Relaxed structures: I-42d ZnSiAs2(101) on C2/m Ga2O3(100)

2 cells of ZnSiAs2(101) on 4 of Ga2O3(100), with [010] along [001]; the film is strained by +3.9% and −0.8% in the plane and −1.2% along its normal. The learned potential PET-MAD placed the film on the substrate, for up to three pairs of terminations. DFT then relaxed up to 6 Å on each side of the interface, with the rest of the substrate held and the rest of the film rigid, and the same atoms of each slab alone.

The interface (40 As, 64 Ga, 96 O, 20 Si and 20 Zn atoms), relaxed in r2SCAN+rVV10:
240
Lattice="0 5.807 0 -12.1587 0 0 0 0 64" pbc="T T F"
O -10.641 1.219 7.608
O -7.601 1.219 7.608
O -4.562 1.219 7.608
O -1.522 1.219 7.608
O -10.639 4.522 7.627
O -7.599 4.522 7.627
O -4.56 4.522 7.627
O -1.52 4.522 7.627
Ga -9.121 5.777 7.885
Ga -6.081 5.777 7.885
Ga -3.042 5.777 7.885
Ga -0.002 5.777 7.885
Ga -10.639 2.866 8.486
Ga -7.6 2.866 8.486
Ga -4.56 2.866 8.486
Ga -1.52 2.866 8.486
O -9.12 2.854 9.548
O -6.08 2.854 9.548
O -3.04 2.854 9.548
O 0 2.854 9.548
O -9.119 5.8 9.776
O -6.079 5.8 9.776
O -3.04 5.8 9.776
O 0 5.8 9.776
Ga -10.639 5.769 10.79
Ga -7.599 5.769 10.79
Ga -4.559 5.769 10.79
Ga -1.52 5.769 10.79
Ga -9.121 2.958 11.496
Ga -6.081 2.958 11.496
Ga -3.042 2.958 11.496
Ga -0.002 2.958 11.496
O -10.641 4.153 11.631
O -7.601 4.153 11.631
O -4.561 4.153 11.631
O -1.522 4.153 11.631
O -10.64 1.573 11.701
O -7.6 1.573 11.701
O -4.561 1.573 11.701
O -1.521 1.573 11.701
O -9.119 2.749 13.52
O -6.079 2.749 13.52
O -3.04 2.749 13.52
O 0 2.749 13.52
O -9.119 0.141 13.608
O -6.079 0.141 13.608
O -3.04 0.141 13.608
O 0 0.141 13.608
Ga -10.639 1.353 13.688
Ga -7.599 1.353 13.688
Ga -4.559 1.353 13.688
Ga -1.52 1.353 13.688
Ga -9.119 4.341 14.496
Ga -6.079 4.341 14.496
Ga -3.04 4.341 14.496
Ga 0 4.341 14.496
O -10.639 4.299 15.534
O -7.599 4.299 15.534
O -4.559 4.299 15.534
O -1.52 4.299 15.534
O -10.639 1.485 15.618
O -7.599 1.485 15.618
O -4.559 1.485 15.618
O -1.52 1.485 15.618
Ga -9.119 1.442 16.657
Ga -6.079 1.442 16.657
Ga -3.04 1.442 16.657
Ga 0 1.442 16.657
Ga -10.639 4.431 17.465
Ga -7.599 4.431 17.465
Ga -4.559 4.431 17.465
Ga -1.52 4.431 17.465
O -9.119 5.643 17.545
O -6.079 5.643 17.545
O -3.04 5.643 17.545
O 0 5.643 17.545
O -9.119 3.035 17.633
O -6.079 3.035 17.633
O -3.04 3.035 17.633
O 0 3.035 17.633
O -10.639 1.599 19.549
O -7.599 1.599 19.549
O -4.559 1.599 19.549
O -1.52 1.599 19.549
O -10.639 4.206 19.461
O -7.599 4.206 19.461
O -4.559 4.206 19.461
O -1.52 4.206 19.461
Ga -9.119 2.811 19.629
Ga -6.079 2.811 19.629
Ga -3.04 2.811 19.629
Ga 0 2.811 19.629
Ga -10.639 5.799 20.437
Ga -7.599 5.799 20.437
Ga -4.559 5.799 20.437
Ga -1.52 5.799 20.437
O -9.119 5.756 21.476
O -6.079 5.756 21.476
O -3.04 5.756 21.476
O 0 5.756 21.476
O -9.119 2.943 21.56
O -6.079 2.943 21.56
O -3.04 2.943 21.56
O 0 2.943 21.56
Ga -10.639 2.9 22.598
Ga -7.599 2.9 22.598
Ga -4.559 2.9 22.598
Ga -1.52 2.9 22.598
Ga -9.119 0.081 23.406
Ga -6.079 0.081 23.406
Ga -3.04 0.081 23.406
Ga 0 0.081 23.406
O -10.639 1.293 23.486
O -7.599 1.293 23.486
O -4.559 1.293 23.486
O -1.52 1.293 23.486
O -10.639 4.492 23.574
O -7.599 4.492 23.574
O -4.559 4.492 23.574
O -1.52 4.492 23.574
O -9.116 3.062 25.428
O -6.081 3.084 25.436
O -9.119 5.653 25.379
O -6.083 5.666 25.38
O -3.025 5.681 25.414
O -0.016 5.668 25.411
O -3.025 3.083 25.509
O -0.015 3.066 25.52
Ga -10.632 4.259 25.564
Ga -7.602 4.272 25.575
Ga -4.562 4.278 25.576
Ga -1.519 4.29 25.595
Ga -9.126 1.458 26.288
Ga -6.089 1.473 26.282
Ga -3.021 1.472 26.38
Ga -0.043 1.451 26.388
O -10.632 1.379 27.326
O -7.606 1.443 27.306
O -4.588 1.469 27.319
O -1.533 1.427 27.474
O -10.579 4.339 27.481
O -7.6 4.382 27.512
O -4.592 4.43 27.495
O -1.504 4.406 27.566
Ga -12.09 4.268 28.518
Ga -3.076 4.472 28.549
Ga -9.099 4.365 28.595
Ga -6.091 4.404 28.578
Ga -10.575 1.411 29.205
Ga -7.598 1.473 29.205
Ga -4.633 1.518 29.209
Ga -1.668 1.653 29.435
O -12.096 2.634 29.4
O -6.123 2.757 29.448
O -3.177 2.85 29.435
O -9.053 0.192 29.485
O -6.104 0.227 29.476
O -3.155 0.263 29.469
O -9.114 2.711 29.454
O -11.845 5.75 29.614
Zn -11.977 5.361 31.547
As -1.489 1.188 31.847
Zn -3.313 5.746 32.742
As -5.357 1.215 32.837
As -10.978 3.764 32.975
Si -0.79 2.567 33.55
As -8.909 0.987 33.878
Si -6.899 5.714 33.994
As -2.721 3.868 34.111
Si -4.557 2.511 34.676
Si -10.659 5.389 34.691
As -0.296 1.05 35.313
As -6.418 3.873 35.286
Zn -8.357 2.443 35.872
Zn -2.187 5.431 35.947
As -4.036 1.145 36.539
As -10.109 4.043 36.554
Zn -11.929 2.517 37.179
Zn -5.864 5.425 37.178
As -7.739 1.046 37.836
As -1.66 3.949 37.836
Si -3.47 2.505 38.39
Si -9.549 5.408 38.39
As -11.394 0.969 39.001
As -5.314 3.872 39.001
Si -7.148 2.502 39.619
Si -1.069 5.406 39.619
As -2.872 1.053 40.173
As -8.952 3.957 40.173
Zn -10.814 2.497 40.845
Zn -4.735 5.4 40.845
As -6.56 1.131 41.461
As -0.481 4.034 41.461
Zn -2.318 2.506 42.075
Zn -8.398 5.409 42.075
As -10.272 1.046 42.753
As -4.192 3.949 42.753
Si -6.003 2.505 43.307
Si -12.082 5.408 43.307
As -1.768 0.969 43.918
As -7.847 3.872 43.918
Si -9.681 2.502 44.536
Si -3.601 5.406 44.536
As -5.405 1.053 45.09
As -11.484 3.957 45.09
Zn -1.188 2.497 45.762
Zn -7.268 5.4 45.762
As -9.092 1.131 46.378
As -3.013 4.034 46.378
Zn -4.851 2.506 46.993
Zn -10.93 5.409 46.993
As -0.645 1.046 47.67
As -6.725 3.949 47.67
Si -8.535 2.505 48.224
Si -2.456 5.408 48.224
As -4.3 0.969 48.835
As -10.379 3.872 48.835
Si -0.055 2.502 49.453
Si -6.134 5.406 49.453
As -7.937 1.053 50.008
As -1.858 3.957 50.008
Zn -3.721 2.497 50.679
Zn -9.8 5.4 50.679
As -11.623 1.12 51.271
As -5.551 4.049 51.306
Zn -7.396 2.516 51.902
Zn -1.216 5.342 51.952
As -3.134 0.983 52.542
As -9.278 3.952 52.555
Si -11.077 2.458 53.132
Si -4.995 5.429 53.17
As -6.849 0.968 53.74
Si -2.672 2.819 53.855
As -0.655 3.887 53.939
Si -8.704 5.382 54.392
As -10.654 0.894 54.906
As -4.256 4.086 54.987
Zn -6.399 2.928 55.129
Zn -9.364 2.592 55.84
As -7.967 4.341 56.375

The strained slab of I-42d ZnSiAs2(101) alone (40 As, 20 Si and 20 Zn atoms), relaxed in r2SCAN+rVV10:
80
Lattice="0 5.807 0 -12.1587 0 0 0 0 38.4" pbc="T T F"
As -1.601 1.465 6.732
Zn -0.206 5.511 7.253
Zn -3.162 0.062 8
As -5.315 1.207 8.153
As -11.084 3.804 8.209
Si -0.872 2.486 8.726
As -8.914 0.977 9.174
Si -6.88 5.747 9.319
As -2.715 3.888 9.357
Si -4.56 2.55 9.955
Si -10.669 5.373 9.977
As -0.304 1.055 10.56
As -6.433 3.881 10.581
Zn -8.366 2.444 11.155
Zn -2.177 5.424 11.214
As -4.017 1.167 11.805
As -10.116 4.038 11.839
Zn -11.939 2.512 12.441
Zn -5.847 5.443 12.452
As -7.729 1.055 13.111
As -1.65 3.959 13.111
Si -3.46 2.514 13.665
Si -9.539 5.418 13.665
As -11.384 0.978 14.275
As -5.304 3.882 14.275
Si -7.138 2.512 14.894
Si -1.059 5.415 14.894
As -2.862 1.063 15.448
As -8.942 3.966 15.448
Zn -10.805 2.506 16.12
Zn -4.725 5.41 16.12
As -6.55 1.14 16.736
As -0.471 4.044 16.736
Zn -2.308 2.515 17.35
Zn -8.388 5.418 17.35
As -10.262 1.055 18.028
As -4.182 3.959 18.028
Si -5.993 2.514 18.582
Si -12.072 5.418 18.582
As -1.758 0.978 19.193
As -7.837 3.882 19.193
Si -9.671 2.512 19.811
Si -3.591 5.415 19.811
As -5.395 1.063 20.366
As -11.474 3.966 20.366
Zn -1.178 2.506 21.037
Zn -7.258 5.41 21.037
As -9.082 1.14 21.653
As -3.003 4.044 21.653
Zn -4.841 2.515 22.268
Zn -10.92 5.418 22.268
As -0.635 1.055 22.945
As -6.715 3.959 22.945
Si -8.525 2.514 23.499
Si -2.446 5.418 23.499
As -4.29 0.978 24.11
As -10.369 3.882 24.11
Si -0.045 2.512 24.728
Si -6.124 5.415 24.728
As -7.927 1.063 25.283
As -1.848 3.966 25.283
Zn -3.711 2.506 25.954
Zn -9.79 5.41 25.954
As -11.613 1.13 26.546
As -5.542 4.059 26.582
Zn -7.386 2.526 27.177
Zn -1.206 5.351 27.227
As -3.124 0.992 27.817
As -9.268 3.961 27.83
Si -11.067 2.467 28.407
Si -4.986 5.438 28.445
As -6.839 0.978 29.015
Si -2.662 2.829 29.13
As -0.645 3.897 29.214
Si -8.694 5.392 29.667
As -10.644 0.904 30.181
As -4.246 4.096 30.262
Zn -6.389 2.937 30.404
Zn -9.354 2.601 31.115
As -7.957 4.35 31.65
